Relaxed surfaces of YGaSe3 (Cmc21)

Miller indices refer to the conventional cell with roughly a = 4.0 Å, b = 20.7 Å, c = 6.6 Å. A slab's termination, or an adsorbate's site, needn't be the most stable one. Unless it was free, the lattice is the bulk crystal's, which may come from another functional.

A (010) slab (4 Ga, 12 Se and 4 Y atoms), relaxed in r2SCAN+rVV10:
20
Lattice="4.0083 0 0 0 6.5981 0 0 0 33.6892" pbc="T T F"
Se 0 5.184 7.712
Se 2.004 1.889 8.581
Ga 2.004 6.136 8.782
Y 0 3.302 9.903
Se 2.004 5.057 10.996
Se 0 1.76 12.327
Y 2.004 0.007 13.414
Ga 0 2.829 14.549
Se 0 5.185 14.729
Se 2.004 1.878 15.617
Se 2.004 5.177 18.072
Se 0 1.885 18.96
Ga 0 6.129 19.14
Y 2.004 3.306 20.275
Se 0 5.059 21.363
Se 2.004 1.758 22.693
Y 0 0.003 23.786
Ga 2.004 2.837 24.907
Se 2.004 5.188 25.108
Se 0 1.885 25.978

A (010) slab (6 Ga, 18 Se and 6 Y atoms), relaxed in r2SCAN+rVV10 with the first 10 atoms held:
30
Lattice="4.0083 0 0 0 6.5981 0 0 0 44.0958" pbc="T T F"
Se 2.004 5.153 18.057
Se 0 1.919 18.923
Ga 0 6.135 19.15
Y 2.004 3.306 20.291
Se 0 5.05 21.403
Se 2.004 1.751 22.693
Y 0 0.007 23.805
Ga 2.004 2.836 24.946
Se 2.004 5.218 25.173
Se 0 1.854 26.039
Se 0 5.184 7.712
Se 2.004 1.889 8.581
Ga 2.004 6.136 8.782
Y 0 3.302 9.903
Se 2.004 5.057 10.996
Se 0 1.76 12.327
Y 2.004 0.007 13.414
Ga 0 2.829 14.549
Se 0 5.185 14.729
Se 2.004 1.878 15.617
Se 0 5.177 28.479
Se 2.004 1.885 29.366
Ga 2.004 6.129 29.547
Y 0 3.306 30.682
Se 2.004 5.059 31.769
Se 0 1.758 33.1
Y 2.004 0.003 34.193
Ga 0 2.837 35.314
Se 0 5.188 35.515
Se 2.004 1.885 36.384
